Relaxed structures: P-3m1 BaMg2Bi2(10-11) on I-42d CuBS2(110)

3 cells of BaMg2Bi2(10-11) on 4 of CuBS2(110), with [01-1-1] along [1-11]; the film is strained by −2.7% and −3.5% in the plane and +1.3% along its normal. The learned potential PET-MAD placed the film on the substrate, for up to three pairs of terminations. DFT then relaxed up to 6 Å on each side of the interface, with the rest of the substrate held and the rest of the film rigid, and the same atoms of each slab alone.

The interface (44 B, 18 Ba, 36 Bi, 44 Cu, 36 Mg and 88 S atoms), relaxed in r2SCAN+rVV10:
266
Lattice="11.4327 0 0 -2.7754 11.0907 0 0 0 56" pbc="T T F"
S 1.771 0.598 7.394
S 7.487 0.598 7.394
S 0.383 6.143 7.394
S 6.099 6.143 7.394
S 4.419 3.592 8.019
S 10.135 3.592 8.019
S 3.031 9.137 8.019
S 8.748 9.137 8.019
Cu 2.413 2.559 8.182
Cu 8.129 2.559 8.182
Cu 1.025 8.105 8.182
Cu 6.741 8.105 8.182
B -0.969 5.457 8.324
B 4.748 5.457 8.324
B -2.356 11.002 8.324
B 3.36 11.002 8.324
Cu 2.653 0.029 9.421
Cu 8.37 0.029 9.421
S 4.896 0.784 9.42
S 10.612 0.784 9.42
Cu 1.266 5.575 9.421
Cu 6.982 5.575 9.421
S 3.508 6.33 9.42
S 9.224 6.33 9.42
B -0.667 2.723 9.617
B 5.05 2.723 9.617
B -2.055 8.269 9.617
B 3.662 8.269 9.617
S 1.162 3.327 9.84
S 6.878 3.327 9.84
S -0.226 8.872 9.84
S 5.49 8.872 9.84
S 4.027 3.298 11.192
S 9.744 3.298 11.192
S 2.64 8.843 11.192
S 8.356 8.843 11.192
B 2.168 2.778 11.39
B 7.885 2.778 11.39
Cu 4.332 5.52 11.393
Cu 10.048 5.52 11.393
B 0.781 8.323 11.39
B 6.497 8.323 11.39
Cu 2.944 11.065 11.393
Cu 8.661 11.065 11.393
S 2.088 0.84 11.544
S 7.804 0.84 11.544
S 0.7 6.385 11.544
S 6.416 6.385 11.544
S 1.391 3.612 12.952
S 7.107 3.612 12.952
S 0.003 9.158 12.952
S 5.719 9.158 12.952
B 2.858 0 13.138
B 8.575 0 13.138
Cu -0.694 2.773 13.138
Cu 5.023 2.773 13.138
B 1.471 5.545 13.138
B 7.187 5.545 13.138
Cu -2.082 8.318 13.138
Cu 3.635 8.318 13.138
S 4.714 0.547 13.324
S 10.43 0.547 13.324
S 3.326 6.092 13.324
S 9.043 6.092 13.324
S 1.856 0.547 14.711
S 7.572 0.547 14.711
S 0.468 6.092 14.711
S 6.184 6.092 14.711
B 0 0 14.897
B 5.716 0 14.897
Cu 2.164 2.773 14.897
Cu 7.881 2.773 14.897
B -1.388 5.545 14.897
B 4.329 5.545 14.897
Cu 0.777 8.318 14.897
Cu 6.493 8.318 14.897
S 4.249 3.612 15.083
S 9.965 3.612 15.083
S 2.861 9.158 15.083
S 8.578 9.158 15.083
S 4.943 0.84 16.47
S 10.659 0.84 16.47
S 3.555 6.385 16.47
S 9.271 6.385 16.47
Cu 2.858 0 16.656
Cu 8.575 0 16.656
B -0.694 2.773 16.656
B 5.023 2.773 16.656
Cu 1.471 5.545 16.656
Cu 7.187 5.545 16.656
B -2.082 8.318 16.656
B 3.635 8.318 16.656
S 1.162 3.319 16.841
S 6.878 3.319 16.841
S -0.226 8.865 16.841
S 5.49 8.865 16.841
S 4.02 3.319 18.228
S 9.736 3.319 18.228
S 2.632 8.865 18.228
S 8.349 8.865 18.228
Cu 0 0 18.414
Cu 5.716 0 18.414
B 2.164 2.773 18.414
B 7.881 2.773 18.414
Cu -1.388 5.545 18.414
Cu 4.329 5.545 18.414
B 0.777 8.318 18.414
B 6.493 8.318 18.414
S 2.085 0.84 18.6
S 7.801 0.84 18.6
S 0.697 6.385 18.6
S 6.413 6.385 18.6
S 1.391 3.612 19.987
S 7.107 3.612 19.987
S 0.003 9.158 19.987
S 5.719 9.158 19.987
B 2.858 0 20.173
B 8.575 0 20.173
Cu -0.694 2.773 20.173
Cu 5.023 2.773 20.173
B 1.471 5.545 20.173
B 7.187 5.545 20.173
Cu -2.082 8.318 20.173
Cu 3.635 8.318 20.173
S 4.714 0.547 20.359
S 10.43 0.547 20.359
S 3.326 6.092 20.359
S 9.043 6.092 20.359
S 1.846 0.549 21.76
S 7.576 0.536 21.762
S 0.476 6.088 21.768
S 6.176 6.101 21.754
Cu 2.15 2.786 21.944
Cu 7.898 2.771 21.904
B -1.387 5.542 21.933
Cu 0.791 8.321 21.924
Cu 6.489 8.33 21.941
B 2.943 11.069 21.922
B 8.643 11.079 21.928
B 4.317 5.538 21.951
S 4.238 3.608 22.101
S 9.972 3.614 22.109
S 2.879 9.135 22.124
S 8.574 9.151 22.119
S 4.951 0.84 23.471
S 10.648 0.849 23.489
S 9.283 6.388 23.498
S 3.611 6.358 23.559
B -0.663 2.789 23.685
B 5.058 2.776 23.658
B -2.043 8.318 23.684
B 3.707 8.281 23.686
S 6.872 3.397 23.827
Cu 7.162 5.669 23.774
Cu 2.791 0.224 23.854
Cu 8.48 0.226 23.911
S 1.16 3.414 23.902
Cu 1.427 5.786 23.889
S -0.218 8.961 23.865
S 5.515 8.969 23.91
B 2.351 2.337 24.884
B 8.022 2.374 24.86
B 0.923 7.903 24.907
B 6.634 7.993 25.052
S 4.024 3.175 25.234
S 9.706 3.155 25.254
S 2.637 8.71 25.256
S 8.384 8.73 25.312
Cu -2.631 10.938 25.256
Cu 3.017 10.912 25.279
Cu 10.011 5.38 25.431
S 6.311 6.37 25.712
S 0.487 6.446 25.831
S 2.006 0.872 25.86
S 7.594 0.953 25.869
Cu 4.22 5.427 25.856
Mg 3.429 8.328 27.773
Mg 9.064 0.977 27.97
Mg 0.589 4.637 27.952
Bi 3.213 5.558 28.421
Bi 6.022 9.284 28.413
Bi 0.233 1.903 28.542
Ba 3.716 2.147 28.494
Ba -1.977 9.584 28.59
Ba 6.605 5.904 28.821
Bi 1.421 9.916 28.946
Bi -1.467 6.207 28.977
Bi 7.034 2.564 29.128
Mg 1.125 7.222 29.906
Mg 3.979 10.874 29.933
Mg 9.624 3.489 29.981
Mg 0.624 1.623 31.428
Mg 3.545 5.306 31.424
Mg 6.38 9.031 31.372
Bi 3.22 2.574 32.222
Bi -2.447 9.955 32.222
Bi 6.113 6.285 32.283
Ba 0.971 10.285 32.519
Ba 6.626 2.876 32.597
Ba 9.525 6.576 32.564
Bi 10.065 3.176 32.832
Bi 1.518 6.873 32.832
Bi 4.404 10.57 32.832
Mg 9.77 0.436 33.694
Mg 1.223 4.133 33.694
Mg 4.109 7.83 33.694
Mg 3.547 2.317 35.214
Mg 6.433 6.014 35.214
Mg -2.114 9.711 35.214
Bi 6.138 3.274 36.073
Bi 9.024 6.971 36.073
Bi 0.477 10.668 36.073
Ba 9.556 3.575 36.353
Ba 1.009 7.272 36.353
Ba 3.895 10.969 36.353
Bi 10.09 0.182 36.632
Bi 1.543 3.879 36.632
Bi 4.429 7.576 36.632
Mg 1.248 1.139 37.493
Mg 4.134 4.836 37.493
Mg 7.02 8.533 37.493
Mg 6.458 3.019 39.013
Mg 9.343 6.716 39.013
Mg 0.796 10.413 39.013
Bi 6.163 0.28 39.873
Bi 9.049 3.977 39.873
Bi 0.502 7.674 39.873
Ba 9.581 0.581 40.152
Ba 1.034 4.278 40.152
Ba 3.92 7.975 40.152
Bi 1.568 0.884 40.431
Bi 4.454 4.581 40.431
Bi 7.34 8.278 40.431
Mg 4.159 1.841 41.293
Mg 7.045 5.538 41.293
Mg -1.502 9.235 41.293
Mg 6.483 0.025 42.812
Mg 9.368 3.722 42.812
Mg 0.821 7.419 42.812
Bi 9.074 0.982 43.672
Bi 0.527 4.679 43.672
Bi 3.413 8.376 43.672
Ba 1.059 1.284 43.951
Ba 3.945 4.981 43.951
Ba 6.831 8.678 43.951
Bi 4.495 1.58 44.27
Bi 7.381 5.277 44.27
Bi -1.166 8.974 44.27
Mg 7.103 2.52 45.17
Mg -1.444 6.217 45.17
Mg 1.442 9.914 45.17
Mg 9.481 0.664 46.586
Mg 0.934 4.361 46.586
Mg 3.82 8.058 46.586
Bi 0.623 1.627 47.483
Bi 3.509 5.324 47.483
Bi 6.395 9.021 47.483
Ba 4.002 1.963 47.805
Ba 6.887 5.66 47.805
Ba -1.66 9.357 47.805
Bi 7.434 2.264 48.149
Bi -1.113 5.961 48.149
Bi 1.773 9.658 48.149
Mg 10.041 3.203 48.533
Mg 1.494 6.9 48.533
Mg 4.38 10.597 48.533

The strained slab of P-3m1 BaMg2Bi2(10-11) alone (18 Ba, 36 Bi and 36 Mg atoms), relaxed in r2SCAN+rVV10:
90
Lattice="11.4327 0 0 -2.7754 11.0907 0 0 0 33.6" pbc="T T F"
Mg 9.055 1.002 6.566
Mg 0.508 4.699 6.566
Mg 3.394 8.396 6.566
Bi 0.237 1.936 6.925
Bi 3.123 5.633 6.925
Bi 6.008 9.33 6.925
Ba 3.648 2.247 7.29
Ba 6.534 5.944 7.29
Ba -2.013 9.641 7.292
Bi 7.02 2.59 7.562
Bi -1.526 6.287 7.562
Bi 1.359 9.984 7.562
Mg 9.605 3.548 8.485
Mg 1.058 7.244 8.485
Mg 3.943 10.941 8.485
Mg 0.563 1.679 9.909
Mg 3.449 5.375 9.909
Mg 6.335 9.072 9.909
Bi 3.166 2.621 10.784
Bi 6.051 6.318 10.784
Bi -2.496 10.015 10.784
Ba 6.591 2.921 11.104
Ba 9.477 6.617 11.103
Ba 0.93 10.314 11.104
Bi 10.019 3.218 11.383
Bi 1.472 6.915 11.383
Bi 4.358 10.612 11.383
Mg 9.724 0.478 12.245
Mg 1.177 4.175 12.245
Mg 4.063 7.872 12.245
Mg 3.501 2.359 13.765
Mg 6.387 6.056 13.765
Mg -2.16 9.753 13.765
Bi 6.092 3.316 14.624
Bi 8.978 7.013 14.624
Bi 0.431 10.71 14.624
Ba 9.51 3.618 14.904
Ba 0.963 7.314 14.904
Ba 3.849 11.011 14.904
Bi 10.044 0.224 15.183
Bi 1.497 3.921 15.183
Bi 4.383 7.618 15.183
Mg 1.202 1.181 16.044
Mg 4.088 4.878 16.044
Mg 6.974 8.575 16.044
Mg 6.412 3.061 17.564
Mg 9.297 6.758 17.564
Mg 0.751 10.455 17.564
Bi 6.117 0.322 18.424
Bi 9.003 4.019 18.424
Bi 0.456 7.716 18.424
Ba 9.535 0.623 18.703
Ba 0.988 4.32 18.703
Ba 3.874 8.017 18.703
Bi 1.522 0.927 18.982
Bi 4.408 4.623 18.982
Bi 7.294 8.32 18.982
Mg 4.113 1.884 19.844
Mg 6.999 5.58 19.844
Mg -1.548 9.277 19.844
Mg 6.437 0.067 21.364
Mg 9.322 3.764 21.364
Mg 0.776 7.461 21.364
Bi 9.028 1.024 22.223
Bi 0.481 4.721 22.223
Bi 3.367 8.418 22.223
Ba 1.013 1.326 22.503
Ba 3.899 5.023 22.503
Ba 6.785 8.72 22.503
Bi 4.449 1.622 22.822
Bi 7.335 5.319 22.822
Bi -1.212 9.016 22.822
Mg 7.057 2.562 23.721
Mg -1.49 6.259 23.721
Mg 1.396 9.956 23.721
Mg 9.435 0.706 25.137
Mg 0.889 4.403 25.137
Mg 3.774 8.1 25.137
Bi 0.578 1.669 26.035
Bi 3.463 5.366 26.035
Bi 6.349 9.063 26.035
Ba 3.956 2.005 26.356
Ba 6.842 5.702 26.356
Ba -1.705 9.399 26.356
Bi 7.388 2.306 26.701
Bi -1.159 6.003 26.701
Bi 1.727 9.7 26.701
Mg 9.995 3.245 27.084
Mg 1.448 6.942 27.084
Mg 4.334 10.639 27.084
